Relaxed structures from a DFT study of these cases:
- N on O's site near the interface of amorphous Al2O3 on amorphous InGaZnO4
- N on O's site with added H near the interface of amorphous Al2O3 on amorphous InGaZnO4

They can include metastable forms and reference structures, such as a clean host or a free molecule. Learned potentials proposed many of the starting structures, and made any amorphous part.

A periodic cell (Al52Ga20HIn20NO157Zn20, charge +4, net moment 2 μB), relaxed in r2SCAN:
271
Lattice="11 0 0 0 11 0 0 0 25.6374" pbc="T T T"
O 0.269 9.861 0.245
Ga 8.296 3.712 0.288
O 7.56 9.426 0.279
In 2.574 3.893 0.461
Zn 6.891 0.195 0.617
Zn 3.502 0.543 0.669
O 5.657 7.189 0.716
Ga 5.683 5.276 1.023
In 10.928 6.084 1.025
O 5.81 3.162 1.15
O 8.991 5.263 1.136
In 3.539 7.45 1.148
In 9.413 9.034 1.071
O 1.376 7.653 1.209
O 3.829 5.305 1.413
O 9.092 2.609 1.571
Zn -0.001 2.806 1.607
O 2.982 2.15 1.731
O 3.316 9.892 1.714
O 0.39 0.884 1.753
Zn 1.454 9.618 1.815
O 0.99 4.416 2.09
O 5.879 0.195 2.402
Ga 5.826 2.033 2.522
O 9.819 7.46 2.542
O 8.858 10.457 2.572
O 6.456 5.521 2.77
Zn 8.539 5.822 2.952
Ga 10.418 0.209 3.153
O 4.241 7.69 3.151
Zn 8.889 2.807 3.44
Ga 2.904 2.038 3.538
In 4.317 9.867 3.523
O 0.533 9.659 3.577
Ga 1.704 4.849 3.69
O 7.189 2.056 3.797
O 4.666 2.678 3.835
Zn 5.041 4.653 3.831
Ga 10.924 7.875 3.956
O 1.218 6.563 4.11
In 6.12 7.279 4.07
In 7.453 10.857 4.192
O 9.571 4.38 4.352
O 3.076 0.495 4.546
O 10.15 1.426 4.496
O 1.692 3.102 4.531
O 3.319 5.115 4.632
O 6.04 9.336 4.581
Zn 3.09 7.102 4.682
O 8.039 6.82 4.777
Zn 1.699 10.181 5.078
O 6.319 4.296 5.339
O 3.151 8.927 5.312
Ga 5.987 2.464 5.381
Zn 10.854 3.179 5.413
O 8.879 10.051 5.537
O 10.698 7.964 5.788
In 8.305 4.945 5.894
O 5.11 6.781 5.902
O 6.778 0.926 5.991
In 2.838 3.919 6.403
In 8.644 8.17 6.449
O 4.446 2.495 6.462
In 9.88 0.533 6.609
Zn 3.4 0.815 6.615
O 0.817 10.597 6.737
O 0.862 4.427 6.837
In 4.653 8.584 6.791
Zn 0.207 6.234 6.856
O 9.864 2.608 7.034
Zn 5.729 5.321 7.095
O 9.262 6.237 7.321
Ga 0.502 8.889 7.324
O 6.866 8.723 7.424
O 1.606 7.463 7.585
O 4.424 10.522 7.588
O 7.408 4.252 7.658
In 6.589 10.889 7.771
O 2.578 2.133 8.041
O 4.097 4.616 7.965
O 8.586 0.426 8.295
O 10.01 8.85 8.403
In 8.103 2.521 8.546
Ga 4.383 2.698 8.506
In 0.239 3.302 8.666
O 6.008 1.825 8.753
O 4.412 8.185 8.876
Zn 8.345 5.457 9.003
O 6.125 5.975 9.125
O 0.073 1.234 9.273
Zn 2.066 7.196 9.376
In 6.562 8.003 9.393
Zn 1.895 0.989 9.582
O 9.403 3.886 9.643
Ga 4.536 5.293 9.724
Ga 4.355 9.845 9.673
O 6.274 10.121 9.81
O 3.78 0.562 10.025
O 1.524 4.215 10.018
Ga 9.948 7.971 10.041
O 2.005 9.364 10.004
O 8.309 7.077 10.2
In 9.584 0.236 10.313
O 4.376 3.5 10.294
O 0.373 6.916 10.412
O 3.303 6.383 10.546
Zn 6.165 1.122 10.617
O 8.027 1.671 10.591
H 3.637 0.752 10.977
Ga 2.729 3.36 11.182
O 9.699 9.388 11.224
N 1.617 9.57 11.181
O 2.121 1.676 11.512
O 4.39 9.204 11.521
In 9.134 3.011 11.713
In 0.889 5.416 11.751
Ga 4.172 7.4 11.842
Zn 7.558 6.431 12.056
O 5.587 6.324 12.174
O 10.116 0.961 12.334
O 5.279 1.152 12.313
O 10.971 3.596 12.384
O 8.216 4.71 12.463
O 2.725 4.514 12.591
Ga 0.87 1.359 12.812
Zn 5.119 10.317 12.827
O 8.192 7.991 13.124
Ga 9.731 9.12 13.061
Ga 2.038 9.113 13.207
Zn 4.436 4.975 13.283
O 3.061 7.53 13.271
O 0.354 8.327 13.53
Ga 6.005 2.087 13.688
O 7.865 2.234 13.682
O 0.144 5.699 13.703
O 1.584 10.85 13.705
O 5.912 3.905 13.924
Al 7.759 4.173 14.075
Al 10.949 3.997 14.193
O 6.344 10.177 14.248
O 0.567 2.259 14.394
Ga 7.078 8.505 14.437
O 9.419 10.044 14.632
In 9.365 1.173 14.823
Al 0.415 7.03 14.762
O 9.323 3.779 14.973
O 7.445 5.715 15.027
O 3.088 9.305 14.971
O 4.071 5.773 15.185
Al 3.56 7.581 15.206
O 5.621 7.646 15.3
O 5.36 1.529 15.367
Al 1.938 10.543 15.477
O 1.916 6.818 15.612
O 3.042 3.418 15.717
Al 6.188 0.028 15.82
Al 5.763 5.763 15.763
O 0.705 4.283 15.902
O 10.071 7.351 15.861
Al 2.435 5.084 15.971
Al 1.353 2.536 16.064
O 2.25 1.046 16.245
Al 8.502 6.55 16.242
O 7.938 8.392 16.191
Al 9.782 9.136 16.226
O 0.492 9.775 16.25
O 7.851 0.382 16.289
Al 4.551 2.817 16.376
O 10.461 1.904 16.612
O 5.674 4.2 16.719
Al 9.633 3.529 16.78
O 5.453 9.819 16.853
Al 6.298 8.224 17.029
O 7.946 2.852 17.346
O 8.856 5.135 17.25
O 3.935 7.716 17.292
O 6.701 6.429 17.354
Al 7.159 4.384 17.678
O 2.711 10.252 17.691
O 2.476 5.258 17.757
Al 7.858 1.191 17.861
O 4.285 2.003 17.9
Al 4.117 9.364 17.898
O 1.524 2.624 18.014
Al 0.996 9.67 17.959
Al 2.63 1.113 18.109
Al 2.681 6.909 18.309
O 10.059 9.172 18.293
O 10.301 3.555 18.517
O 1.319 8.027 18.468
Al 10.853 1.814 18.633
Al 1.153 4.339 18.626
O 6.424 0.547 18.651
O 6.683 8.508 18.747
O 0.809 0.219 18.801
O 9.273 0.874 18.831
O 0.111 5.79 18.83
Al 9.444 5.098 19.183
Al 7.177 6.815 19.22
O 8.929 6.906 19.242
Al 10.687 7.48 19.183
O 7.395 4.833 19.368
Al 5.084 1.568 19.465
Al 9.443 10.308 19.604
O 4.506 9.38 19.665
Al 6.333 9.997 19.821
O 3.318 0.95 19.857
O 3.383 6.775 19.93
O 1.861 4.257 20.319
O 0.438 1.917 20.42
O 5.892 6.436 20.398
O 5.961 2.846 20.451
O 7.97 10.154 20.492
Al 0.94 0.194 20.687
Al 6.109 4.662 20.824
Al 4.78 7.803 20.767
O 5.539 0.4 20.887
O 9.72 4.785 20.905
O 0.096 7.521 20.92
O 2.076 9.784 20.85
Al 3.734 10.554 20.934
O 10.438 10.302 21.021
Al 2.906 5.501 21.059
Al 1.268 3.009 21.451
O 6.142 8.828 21.485
O 4.336 4.605 21.66
Al 6.577 1.692 21.811
Al 10.997 5.837 21.769
Al 1.648 8.183 21.75
O 1.749 6.274 22.146
O 3.562 8.173 22.058
Al 7.569 9.627 22.134
O 8.253 2.347 22.242
O 7.177 4.858 22.314
Al 8.883 4.197 22.374
O 0.947 0.461 22.513
O 2.642 2.469 22.514
O 0.319 3.929 22.589
Al 10.584 10.214 22.833
O 3.835 10.942 22.752
Al 4.107 3.372 22.915
O 6.975 0.112 23.017
O 9.036 9.072 22.981
O 5.583 2.406 23.126
O 9.757 5.954 23.074
Al 2.418 0.844 23.293
O 0.749 8.841 23.266
Al 6.576 5.748 23.724
O 5.012 6.417 23.719
Al 4.115 7.88 23.683
Al 5.32 10.809 23.722
Al 9.247 7.464 23.757
Al 8.673 1.683 23.852
O 9.975 0.496 24.19
O 9.296 3.521 24.226
O 7.565 7.153 24.233
Al 0.091 3.867 24.296
O 5.333 9.114 24.271
O 4.047 3.453 24.694
O 2.812 8.037 24.841
O 2.12 0.49 24.958
Al 5.698 2.603 25.005
Al 1.034 8.379 24.998
O 6.7 4.597 25.12
O 1.011 5.094 25.147
O 5.165 0.779 25.236
O 7.48 1.919 25.174
O 10.262 7.636 25.222
Al 6.517 8.197 25.223
O 0.589 2.529 25.341
Al 0.408 0.69 25.485

A periodic cell (Al52Ga20HIn20NO157Zn20, charge +2), relaxed in r2SCAN:
271
Lattice="11 0 0 0 11 0 0 0 25.6374" pbc="T T T"
Ga 8.295 3.718 0.325
O 7.58 9.462 0.273
O 0.275 9.915 0.283
In 2.579 3.941 0.495
Zn 6.91 0.232 0.628
Zn 3.533 0.525 0.652
O 5.706 7.192 0.704
Ga 5.703 5.288 1.057
O 8.981 5.3 1.089
In 10.95 6.125 1.115
In 3.559 7.481 1.11
In 9.422 9.068 1.094
O 5.871 3.186 1.178
O 1.384 7.71 1.159
O 3.855 5.358 1.35
O 3.103 2.188 1.62
O 9.087 2.629 1.623
O 3.364 9.804 1.583
Zn 10.993 2.888 1.672
O 0.422 0.96 1.793
Zn 1.492 9.636 1.853
O 0.928 4.489 2.19
O 5.883 0.216 2.372
Ga 5.841 2.059 2.562
O 9.735 7.497 2.557
O 8.873 10.497 2.608
O 6.434 5.507 2.837
Zn 8.526 5.752 2.951
O 4.299 7.705 3.116
Ga 10.439 0.263 3.168
Ga 2.893 2.012 3.411
In 4.353 9.868 3.438
Zn 8.879 2.804 3.525
O 0.514 9.709 3.577
O 7.178 2.029 3.839
O 1.208 6.727 3.83
O 4.645 2.648 3.88
Zn 5.008 4.654 3.933
Ga 1.406 4.863 3.96
Ga 10.865 7.948 3.952
In 6.12 7.286 4.116
O 3.032 0.36 4.154
In 7.445 10.88 4.216
O 1.671 2.971 4.331
O 9.365 4.482 4.273
Zn 3.015 7.107 4.517
O 10.122 1.407 4.579
O 3.251 5.139 4.595
O 6.033 9.357 4.597
O 7.982 6.875 4.925
Zn 1.783 10.222 5.051
O 3.113 8.857 5.284
Ga 5.785 2.389 5.484
O 6.191 4.206 5.501
Zn 0.15 2.87 5.63
O 8.785 10.039 5.642
O 10.649 8.025 5.781
O 0.851 4.786 5.879
In 8.22 4.947 5.916
O 6.78 0.961 6.036
O 5.156 6.75 5.961
In 2.82 3.991 6.365
O 4.214 2.329 6.585
In 8.575 8.168 6.583
In 9.837 0.492 6.651
O 0.876 10.62 6.748
Zn 0.176 6.284 6.776
In 4.608 8.546 6.753
Zn 2.818 0.908 7.098
O 9.812 2.575 7.125
O 1.555 2.443 7.168
Zn 5.631 5.355 7.285
O 9.3 6.236 7.343
Ga 0.498 8.888 7.278
O 4.327 10.551 7.336
O 1.58 7.473 7.609
O 6.81 8.777 7.645
O 7.404 4.372 7.782
In 6.544 10.911 7.772
O 4.003 4.498 8.052
O 8.56 0.398 8.374
O 10.024 8.866 8.4
In 8.119 2.566 8.529
Ga 4.432 2.697 8.535
O 6.091 1.882 8.685
In 0.292 2.989 8.793
O 4.204 8.349 8.866
Zn 8.444 5.521 9.012
O 3.364 1.138 9.136
O 5.962 6.133 9.162
Ga 4.058 10.239 9.211
Zn 2.333 7.419 9.339
O 0.122 1.034 9.562
O 9.487 3.86 9.658
In 6.328 8.148 9.655
O 5.83 10.36 9.864
Ga 9.997 7.922 10.015
O 1.662 3.894 10.059
Zn 1.8 0.549 10.232
Ga 4.724 5.282 10.208
O 8.293 7.111 10.182
In 9.437 0.186 10.389
O 4.567 3.416 10.38
O 0.488 6.942 10.36
O 2.63 9.781 10.448
Zn 6.063 1.361 10.592
O 7.976 1.706 10.608
O 3.215 6.36 10.645
Ga 2.935 3.111 11.225
O 9.782 9.342 11.236
In 1.173 5.378 11.588
In 9.07 3.067 11.695
N 3.317 9.341 11.706
O 2.247 1.523 11.836
O 5.435 5.915 11.909
Ga 4.211 7.483 11.861
Zn 7.492 6.405 11.962
O 5.899 8.46 11.972
O 5.196 1.229 12.257
O 10.979 3.544 12.33
Zn 4.995 10.317 12.339
O 10.012 0.999 12.411
O 8.168 4.715 12.476
O 2.782 4.32 12.585
Ga 0.661 1.741 12.696
Ga 9.771 8.97 13.05
O 8.284 7.82 13.221
Ga 2.253 9.057 13.283
Zn 4.38 4.952 13.396
O 3.325 7.375 13.448
O 0.362 5.658 13.549
O 0.519 8.338 13.457
H 2.364 0.431 13.62
Ga 5.962 2.043 13.681
O 7.83 2.232 13.712
Ga 6.66 8.47 13.793
O 1.608 10.867 13.854
O 5.882 3.855 13.963
Al 7.72 4.137 14.087
O 6.216 10.228 14.054
Al 10.996 4.047 14.18
O 0.653 2.351 14.395
O 9.519 10.028 14.529
Al 0.566 6.981 14.629
In 9.343 1.138 14.787
O 9.361 3.83 14.913
O 7.428 5.649 15.049
O 3.075 9.239 15.041
O 5.701 7.65 15.235
O 4.125 5.712 15.318
Al 3.642 7.521 15.29
O 5.325 1.49 15.364
O 1.96 6.77 15.626
O 10.161 7.275 15.625
Al 1.974 10.423 15.734
Al 6.173 10.96 15.67
O 3.04 3.398 15.759
O 0.686 4.304 15.938
Al 5.805 5.753 15.854
Al 2.453 5.063 16.037
Al 9.796 9.034 16.008
Al 1.354 2.533 16.079
Al 8.594 6.54 16.095
O 7.825 0.349 16.203
O 2.228 1.031 16.283
O 8.15 8.326 16.326
Al 4.57 2.793 16.393
O 0.433 9.709 16.351
O 10.476 1.908 16.561
Al 9.69 3.565 16.735
O 5.71 4.148 16.77
O 5.491 9.788 16.79
Al 6.494 8.276 16.946
O 8.878 5.17 17.216
O 8.008 2.83 17.283
O 3.917 7.68 17.269
O 6.646 6.445 17.374
O 2.692 10.167 17.618
Al 7.222 4.354 17.663
Al 7.871 1.156 17.787
O 2.473 5.237 17.81
O 4.271 1.974 17.912
Al 4.158 9.323 17.851
O 1.512 2.631 18.029
Al 2.607 1.099 18.137
Al 0.932 9.606 18.083
Al 2.706 6.889 18.336
O 10.291 3.553 18.509
O 1.352 7.973 18.542
O 6.45 0.546 18.639
Al 10.852 1.814 18.632
O 10.171 9.129 18.579
Al 1.139 4.337 18.668
O 6.721 8.541 18.72
O 0.872 0.241 18.808
O 9.293 0.831 18.774
O 0.1 5.779 18.896
Al 9.434 5.087 19.234
Al 7.182 6.83 19.175
O 8.923 6.874 19.336
Al 10.68 7.47 19.29
O 7.438 4.785 19.357
Al 5.096 1.546 19.463
O 4.511 9.365 19.63
Al 9.444 10.322 19.677
Al 6.348 9.997 19.808
O 3.317 0.911 19.861
O 3.429 6.751 19.944
O 1.871 4.258 20.35
O 0.436 1.942 20.427
O 5.923 6.422 20.365
O 5.972 2.827 20.452
O 7.96 10.2 20.527
Al 0.952 0.224 20.714
Al 6.133 4.651 20.808
Al 4.808 7.786 20.753
O 5.534 0.381 20.876
O 2.052 9.782 20.853
Al 3.735 10.512 20.942
O 9.755 4.739 20.953
O 0.097 7.502 21.015
Al 2.933 5.494 21.077
O 10.426 10.392 21.09
Al 1.284 3.008 21.483
O 6.163 8.81 21.462
O 4.366 4.598 21.651
Al 6.585 1.676 21.819
Al 0.039 5.804 21.832
Al 1.651 8.193 21.791
O 3.588 8.231 22.032
Al 7.569 9.622 22.149
O 1.803 6.288 22.174
O 8.257 2.348 22.253
O 7.18 4.868 22.313
Al 8.866 4.202 22.402
O 0.978 0.509 22.526
O 2.684 2.473 22.506
O 0.408 3.97 22.642
O 3.845 10.94 22.76
Al 4.136 3.386 22.926
Al 10.596 10.26 22.879
O 6.965 0.11 23.011
O 9.044 9.086 22.997
O 5.603 2.412 23.13
O 9.774 5.949 23.111
Al 2.449 0.868 23.309
O 0.763 8.889 23.294
Al 6.578 5.762 23.727
O 5.019 6.437 23.657
Al 4.134 7.904 23.659
Al 5.329 10.823 23.734
Al 9.266 7.475 23.777
Al 8.703 1.721 23.87
O 9.994 0.528 24.206
O 9.307 3.535 24.22
O 7.573 7.169 24.219
Al 0.095 3.915 24.34
O 5.357 9.123 24.267
O 4.061 3.48 24.696
O 2.821 8.044 24.795
O 2.122 0.526 24.966
Al 5.711 2.64 25.02
Al 1.044 8.411 25.028
O 6.693 4.6 25.109
O 5.189 0.803 25.228
O 7.5 1.938 25.181
O 1.013 5.133 25.202
O 10.267 7.673 25.24
Al 6.549 8.22 25.228
O 0.571 2.571 25.38
Al 0.428 0.742 25.534

A periodic cell (Al52Ga20HIn20NO157Zn20, charge +3, net moment 1 μB), relaxed in r2SCAN:
271
Lattice="11 0 0 0 11 0 0 0 25.6374" pbc="T T T"
O 0.271 9.864 0.232
Ga 8.288 3.717 0.285
O 7.566 9.435 0.257
In 2.572 3.896 0.462
Zn 6.9 0.202 0.629
Zn 3.505 0.539 0.673
O 5.654 7.187 0.691
Ga 5.68 5.277 1.023
In 10.926 6.086 1.028
O 5.809 3.164 1.141
O 8.984 5.271 1.118
In 3.538 7.462 1.146
In 9.412 9.036 1.073
O 1.372 7.656 1.189
O 3.826 5.317 1.39
O 9.083 2.615 1.564
Zn 10.99 2.81 1.608
O 0.382 0.888 1.744
O 2.986 2.151 1.722
O 3.311 9.876 1.696
Zn 1.446 9.614 1.818
O 0.991 4.416 2.079
O 5.862 0.2 2.383
Ga 5.807 2.037 2.519
O 9.813 7.462 2.535
O 8.845 10.472 2.554
O 6.454 5.522 2.764
Zn 8.537 5.815 2.95
Ga 10.408 0.213 3.148
O 4.244 7.695 3.147
Zn 8.877 2.805 3.441
Ga 2.895 2.042 3.534
In 4.305 9.874 3.522
O 0.519 9.663 3.571
Ga 1.685 4.851 3.692
O 7.174 2.053 3.789
O 4.655 2.687 3.835
Zn 5.044 4.664 3.844
Ga 10.907 7.879 3.963
O 1.212 6.576 4.082
In 6.123 7.29 4.077
In 7.447 10.86 4.192
O 9.569 4.387 4.334
O 3.068 0.495 4.537
O 10.136 1.433 4.487
O 1.68 3.104 4.523
O 3.311 5.123 4.623
O 6.028 9.35 4.587
Zn 3.081 7.107 4.671
O 8.044 6.825 4.777
Zn 1.687 10.185 5.077
O 6.319 4.294 5.343
O 3.139 8.927 5.312
Ga 5.984 2.463 5.384
Zn 10.845 3.188 5.414
O 8.88 10.044 5.526
O 10.704 7.968 5.797
In 8.312 4.95 5.894
O 5.114 6.783 5.909
O 6.803 0.942 6.002
In 2.838 3.924 6.393
O 4.439 2.483 6.465
In 8.64 8.17 6.452
In 9.871 0.534 6.596
Zn 3.369 0.809 6.622
O 0.819 10.612 6.747
O 0.864 4.431 6.842
In 4.639 8.586 6.793
Zn 0.212 6.239 6.872
O 9.865 2.607 7.04
Zn 5.737 5.326 7.098
O 9.266 6.245 7.332
Ga 0.505 8.9 7.33
O 6.858 8.731 7.429
O 1.609 7.473 7.6
O 4.419 10.527 7.602
O 7.407 4.266 7.666
In 6.589 10.893 7.772
O 4.103 4.613 7.964
O 2.571 2.132 8.059
O 8.589 0.426 8.303
O 10.017 8.862 8.419
In 8.108 2.525 8.537
Ga 4.38 2.694 8.503
In 0.251 3.304 8.664
O 6.011 1.83 8.757
O 4.395 8.185 8.885
Zn 8.355 5.464 9.001
O 6.123 5.977 9.162
O 0.07 1.256 9.334
Zn 2.094 7.22 9.385
In 6.565 8.006 9.393
Zn 1.896 0.983 9.589
O 9.41 3.891 9.644
Ga 4.523 5.287 9.715
Ga 4.359 9.854 9.665
O 6.273 10.126 9.823
O 3.784 0.567 10.039
O 1.533 4.216 10.032
Ga 9.96 7.972 10.046
O 1.992 9.388 10.022
O 8.321 7.078 10.211
In 9.57 0.232 10.32
O 4.377 3.498 10.3
O 0.398 6.936 10.434
Zn 6.161 1.137 10.615
O 8.028 1.677 10.602
O 3.311 6.379 10.567
H 3.631 0.749 10.991
Ga 2.734 3.352 11.19
O 9.706 9.389 11.238
N 1.614 9.581 11.203
O 2.129 1.669 11.532
O 4.376 9.212 11.525
In 9.145 3.029 11.693
In 0.908 5.42 11.752
Ga 4.186 7.408 11.85
Zn 7.566 6.43 12.04
O 5.602 6.359 12.25
O 5.28 1.163 12.32
O 10.102 0.961 12.391
O 10.973 3.602 12.386
O 8.209 4.707 12.465
O 2.731 4.502 12.607
Ga 0.872 1.356 12.82
Zn 5.141 10.323 12.806
O 8.209 7.976 13.136
Ga 9.738 9.113 13.068
Ga 2.044 9.114 13.207
Zn 4.44 4.984 13.278
O 3.066 7.529 13.28
O 0.362 8.329 13.545
Ga 5.997 2.096 13.696
O 7.852 2.241 13.7
O 0.164 5.699 13.71
O 1.583 10.846 13.719
O 5.907 3.913 13.945
Al 7.764 4.166 14.075
Al 10.962 3.997 14.192
O 6.348 10.162 14.242
O 0.598 2.275 14.395
Ga 7.074 8.485 14.43
O 9.422 10.034 14.639
In 9.371 1.166 14.791
Al 0.422 7.03 14.77
O 9.334 3.78 14.968
O 7.45 5.706 15.034
O 3.089 9.299 14.986
O 4.067 5.767 15.194
Al 3.561 7.575 15.201
O 5.621 7.634 15.302
O 5.358 1.519 15.373
Al 1.937 10.536 15.483
O 1.92 6.817 15.627
O 3.045 3.413 15.728
Al 6.193 0.018 15.81
Al 5.764 5.745 15.753
O 0.707 4.282 15.915
O 10.075 7.346 15.869
Al 2.438 5.08 15.977
Al 1.359 2.532 16.065
Al 8.506 6.544 16.243
O 7.936 8.381 16.191
Al 9.782 9.131 16.227
O 7.854 0.376 16.281
O 2.251 1.039 16.253
O 0.492 9.77 16.258
Al 4.553 2.808 16.381
O 10.464 1.897 16.602
O 5.673 4.191 16.726
Al 9.639 3.523 16.771
O 5.456 9.813 16.848
Al 6.293 8.211 17.025
O 7.95 2.848 17.339
O 8.86 5.129 17.25
O 3.945 7.712 17.299
O 6.701 6.418 17.356
Al 7.163 4.38 17.674
O 2.712 10.245 17.699
Al 7.86 1.185 17.849
O 2.481 5.253 17.763
O 4.284 1.995 17.904
Al 4.121 9.361 17.895
O 1.524 2.619 18.016
Al 0.997 9.664 17.965
Al 2.629 1.107 18.113
Al 2.686 6.906 18.307
O 10.06 9.165 18.3
O 10.301 3.548 18.513
O 1.32 8.019 18.468
O 6.427 0.541 18.646
Al 10.853 1.809 18.628
Al 1.151 4.335 18.621
O 6.685 8.502 18.742
O 0.809 0.216 18.8
O 9.274 0.869 18.824
O 0.108 5.784 18.825
Al 9.443 5.09 19.181
Al 7.176 6.808 19.215
O 8.928 6.898 19.244
Al 10.686 7.473 19.183
O 7.399 4.823 19.366
Al 5.086 1.559 19.465
Al 9.444 10.306 19.604
O 4.508 9.375 19.661
Al 6.335 9.99 19.817
O 3.315 0.944 19.86
O 3.384 6.771 19.929
O 1.857 4.256 20.315
O 0.436 1.916 20.418
O 5.963 2.837 20.446
O 5.889 6.427 20.388
O 7.97 10.153 20.489
Al 0.941 0.193 20.687
Al 6.107 4.653 20.818
Al 4.782 7.797 20.764
O 2.071 9.779 20.841
O 5.538 0.392 20.88
O 9.723 4.774 20.903
O 0.096 7.513 20.918
Al 3.732 10.544 20.934
O 10.437 10.304 21.02
Al 2.906 5.496 21.055
Al 1.268 3.007 21.448
O 6.148 8.817 21.473
O 4.334 4.594 21.645
Al 1.646 8.181 21.749
Al 6.577 1.683 21.811
Al 0.001 5.828 21.771
O 3.563 8.184 22.049
O 1.754 6.275 22.142
Al 7.567 9.623 22.131
O 8.252 2.344 22.235
O 7.173 4.856 22.306
Al 8.876 4.198 22.372
O 0.953 0.46 22.508
O 2.643 2.466 22.504
O 0.333 3.939 22.587
O 3.835 10.941 22.747
Al 10.584 10.216 22.834
Al 4.106 3.37 22.91
O 6.966 0.108 23.006
O 9.036 9.071 22.974
O 5.582 2.406 23.118
O 9.75 5.954 23.064
Al 2.421 0.846 23.292
O 0.748 8.841 23.259
Al 6.57 5.749 23.716
O 5.005 6.411 23.677
Al 4.114 7.878 23.674
Al 5.318 10.807 23.723
Al 8.68 1.693 23.85
Al 9.245 7.463 23.754
O 9.976 0.498 24.177
O 9.295 3.525 24.21
O 7.559 7.156 24.217
Al 0.09 3.871 24.294
O 5.335 9.111 24.258
O 4.042 3.451 24.685
O 2.812 8.037 24.826
O 2.122 0.499 24.956
Al 5.695 2.603 25.001
Al 1.034 8.377 24.997
O 6.693 4.598 25.106
O 1.007 5.1 25.139
O 5.164 0.78 25.228
O 7.479 1.921 25.162
O 10.259 7.637 25.213
Al 6.522 8.204 25.217
O 0.578 2.53 25.334
Al 0.41 0.693 25.487
